Relaxed structures: I4/m CsAgO(110) on P63mc GaN(11-20)

2 cells of CsAgO(110) on 3 of GaN(11-20), with [1-11] along [1-101]; the film is strained by +0.6% and −3.2% in the plane and +1.2% along its normal. The learned potential PET-MAD placed the film on the substrate, for up to three pairs of terminations. DFT then relaxed up to 6 Å on each side of the interface, with the rest of the substrate held and the rest of the film rigid, and the same atoms of each slab alone.

The strained slab of I4/m CsAgO(110) alone (24 Ag, 24 Cs and 24 O atoms), relaxed in r2SCAN+rVV10:
72
Lattice="5.1828 5.512 0 -10.3655 5.512 0 0 0 33.6" pbc="T T F"
Cs -1.253 3.962 7.167
Cs -4.935 5.663 7.173
Cs 2.837 5.663 7.179
Cs -3.842 9.475 7.174
O 0.198 1.287 7.502
O -3.795 2.831 7.503
O -2.393 6.797 7.502
Ag -8.276 7.571 7.485
Ag -0.502 7.571 7.486
O -6.386 8.342 7.502
Ag 0.212 1.269 9.549
Ag -2.38 6.779 9.549
Ag -6.39 8.348 9.55
Ag -3.799 2.837 9.55
O 0.219 1.255 11.598
O -3.796 2.839 11.6
O -2.373 6.767 11.598
Ag -8.267 7.559 11.601
Ag -0.493 7.558 11.601
O -6.387 8.351 11.6
Cs -1.138 3.979 11.763
Cs -5.028 5.628 11.769
Cs 2.746 5.628 11.769
Cs -3.73 9.491 11.763
Cs 0.162 1.233 14.592
Cs -3.732 2.881 14.597
Cs -2.429 6.745 14.592
Cs -6.324 8.393 14.597
O -1.067 4.015 14.745
Ag -6.968 4.817 14.747
Ag 0.806 4.817 14.747
O -3.659 9.527 14.745
O -5.091 5.614 14.756
O 2.683 5.614 14.756
Ag -1.078 4.005 16.794
Ag -5.087 5.605 16.807
Ag 2.687 5.605 16.807
Ag -3.669 9.517 16.794
O -1.075 4.005 18.844
O -3.667 9.518 18.844
Ag -6.974 4.803 18.855
Ag 0.8 4.803 18.855
O -5.098 5.601 18.857
O 2.676 5.601 18.857
Cs 0.157 1.223 19.003
Cs -3.732 2.872 19.01
Cs -2.434 6.735 19.003
Cs -6.323 8.384 19.01
Cs -1.134 3.989 21.833
Cs -5.028 5.637 21.838
Cs 2.746 5.637 21.838
Cs -3.725 9.501 21.833
O 0.228 1.259 21.985
O -3.795 2.858 21.997
O -2.363 6.771 21.985
Ag -8.264 7.573 21.988
Ag -0.489 7.573 21.988
O -6.386 8.37 21.997
Ag 0.197 1.265 24.037
Ag -3.77 2.861 24.046
Ag -2.395 6.777 24.037
Ag -6.362 8.374 24.046
O 0.198 1.297 26.082
O -3.782 2.84 26.089
O -2.394 6.809 26.082
Ag -8.273 7.581 26.105
Ag -0.499 7.581 26.105
O -6.373 8.352 26.089
Cs -1.242 3.973 26.517
Cs -4.928 5.673 26.511
Cs 2.846 5.673 26.511
Cs -3.834 9.485 26.517
